Relaxed crystal structures

CrMoN2 (R3m), relaxed in r2SCAN:
{"group": "R3m", "cell": {"a": 2.887, "c": 15.861}, "sites": [["Mo", "3a", 0, 0, 0], ["Cr", "3a", 0, 0, 0.1686], ["N", "3a", 0, 0, 0.7518], ["N", "3a", 0, 0, 0.5822]]}

VMo3Ni2B4 (Pmm2), relaxed in r2SCAN:
{"group": "Pmm2", "cell": {"a": 3.157, "b": 4.51, "c": 7.013}, "sites": [["Ni", "1a", 0, 0, 0.002], ["Ni", "1d", 0.5, 0.5, 0.4972], ["V", "1b", 0, 0.5, 0.2007], ["Mo", "1b", 0, 0.5, 0.8039], ["Mo", "1c", 0.5, 0, 0.7013], ["Mo", "1c", 0.5, 0, 0.2991], ["B", "2h", 0.5, 0.3009, 0.0083], ["B", "2g", 0, 0.2039, 0.498]]}

CrMo3N4 (Pm), relaxed in r2SCAN:
{"group": "Pm", "cell": {"a": 5.495, "b": 2.835, "c": 4.997, "beta": 89.99}, "sites": [["Cr", "1a", 0.002, 0, 0.232], ["Mo", "1b", 0.4962, 0.5, 0.7336], ["Mo", "1b", 0.9944, 0.5, 0.7849], ["Mo", "1a", 0.5015, 0, 0.2906], ["N", "1a", 0.2268, 0, 0.5862], ["N", "1b", 0.2525, 0.5, 0.0938], ["N", "1b", 0.7741, 0.5, 0.4217], ["N", "1a", 0.7363, 0, 0.9353]]}

Mo3MnCo2B4 (Pmm2), relaxed in r2SCAN:
{"group": "Pmm2", "cell": {"a": 3.146, "b": 4.491, "c": 7.005}, "sites": [["Co", "1a", 0, 0, 0.002], ["Co", "1d", 0.5, 0.5, 0.492], ["Mn", "1b", 0, 0.5, 0.1999], ["Mo", "1b", 0, 0.5, 0.7987], ["Mo", "1c", 0.5, 0, 0.7026], ["Mo", "1c", 0.5, 0, 0.2964], ["B", "2h", 0.5, 0.2972, 0.0056], ["B", "2g", 0, 0.2047, 0.4998]]}

VMo3Ni2B4 (Amm2), relaxed in r2SCAN:
{"group": "Amm2", "cell": {"a": 3.162, "b": 7.957, "c": 7.971}, "sites": [["V", "2b", 0.5, 0, 0.18], ["Mo", "2b", 0.5, 0, 0.8247], ["Mo", "4e", 0.5, 0.3207, -0.0007], ["Ni", "4d", 0, 0.2563, 0.7491], ["B", "2a", 0, 0, 0.3847], ["B", "2a", 0, 0, 0.6136], ["B", "4d", 0, 0.1101, 0.0092]]}
